Relaxed structures: NaSrIn3P4

In NaSrIn3P4, one Na atom in 4 was replaced by Cd, Pt or Hg. All runs used one cell of 36 atoms, in which the atoms and the lattice relaxed.

NaSrIn3P4 (P-43m), relaxed in r2SCAN+D4+SOC (our DFT code):
{"group": "P-43m", "cell": {"a": 6.271}, "sites": [["In", "3c", 0, 0.5, 0.5], ["Na", "1b", 0.5, 0.5, 0.5], ["P", "4e", 0.2615, 0.2615, 0.7385], ["Sr", "1a", 0, 0, 0]]}

NaSrIn3P4 (P-43m), relaxed in PBEsol (CP2K):
{"group": "P-43m", "cell": {"a": 6.291}, "sites": [["In", "3c", 0, 0.5, 0.5], ["Na", "1b", 0.5, 0.5, 0.5], ["P", "4e", 0.2607, 0.2607, 0.7393], ["Sr", "1a", 0, 0, 0]]}

Cd substituting for Na in NaSrIn3P4 (P-43m), 1 in 4, relaxed in PBE (our DFT code):
{"group": "I-43m", "cell": {"a": 12.741}, "sites": [["Cd", "2a", 0, 0, 0], ["In", "12d", 0, 0.25, 0.5], ["In", "12e", 0, 0, 0.256], ["Na", "6b", 0, 0, 0.5], ["P", "8c", 0.1161, 0.1161, 0.1161], ["P", "24g", 0.1186, 0.3793, 0.3793], ["Sr", "8c", 0.247, 0.247, 0.247]]}

Pt substituting for Na in NaSrIn3P4 (P-43m), 1 in 4, spin-polarized, relaxed in PBE (our DFT code):
36
Lattice="6.338 6.2586 6.2552 -6.3345 6.435 -6.435 -6.338 6.2552 6.2586" pbc="T T T"
Sr -6.203 6.678 -6.184
In -6.439 9.566 -3.297
In -3.24 6.257 -3.156
P -4.328 10.752 -2.113
P -1.941 7.948 -1.679
P -11.063 11.139 -1.725
Sr -6.203 12.453 -0.409
Sr -0.129 6.373 -0.104
In -9.55 9.577 -0.127
In -3.24 9.424 0.012
P -4.726 14.253 1.385
P 1.567 8.073 1.487
P -7.974 11.039 1.484
P -1.636 11.043 1.485
P -1.719 4.663 1.606
P -4.772 7.917 1.64
P -10.666 14.637 1.775
In -3.212 12.654 2.947
Na -9.488 9.477 3.05
In -6.381 9.477 3.048
Na -3.15 9.477 3.047
In -0.043 9.479 3.047
Pt -8.879 15.822 2.961
Na -3.226 15.824 2.958
In -3.213 6.302 3.149
P -4.771 11.037 4.455
P -1.716 14.292 4.491
P -1.636 7.913 4.61
P 4.702 7.918 4.611
P 1.566 10.888 4.607
In -3.241 9.528 6.082
In 3.125 9.379 6.222
Sr -0.133 12.58 6.203
P -1.946 11.005 7.777
In -3.241 12.7 9.255
In 0.089 9.391 9.391

Hg substituting for Na in NaSrIn3P4 (P-43m), 1 in 4, relaxed in PBE (our DFT code):
{"group": "I-43m", "cell": {"a": 12.747}, "sites": [["Hg", "2a", 0, 0, 0], ["In", "12d", 0, 0.25, 0.5], ["In", "12e", 0, 0, 0.2565], ["Na", "6b", 0, 0, 0.5], ["P", "8c", 0.1167, 0.1167, 0.1167], ["P", "24g", 0.1183, 0.3792, 0.3792], ["Sr", "8c", 0.2473, 0.2473, 0.2473]]}

Hg substituting for Na in NaSrIn3P4 (P-43m), 1 in 4, relaxed in r2SCAN+D4+SOC (our DFT code):
{"group": "I-43m", "cell": {"a": 12.599}, "sites": [["Hg", "2a", 0, 0, 0], ["In", "12d", 0, 0.25, 0.5], ["In", "12e", 0, 0, 0.2566], ["Na", "6b", 0, 0, 0.5], ["P", "8c", 0.1163, 0.1163, 0.1163], ["P", "24g", 0.1179, 0.3795, 0.3795], ["Sr", "8c", 0.247, 0.247, 0.247]]}

Hg substituting for Na in NaSrIn3P4 (P-43m), 1 in 4, relaxed in PBEsol (CP2K):
{"group": "I-43m", "cell": {"a": 12.634}, "sites": [["Hg", "2a", 0, 0, 0], ["In", "12d", 0, 0.25, 0.5], ["In", "12e", 0, 0, 0.2563], ["Na", "6b", 0, 0, 0.5], ["P", "8c", 0.1167, 0.1167, 0.1167], ["P", "24g", 0.1184, 0.3791, 0.3791], ["Sr", "8c", 0.2471, 0.2471, 0.2471]]}
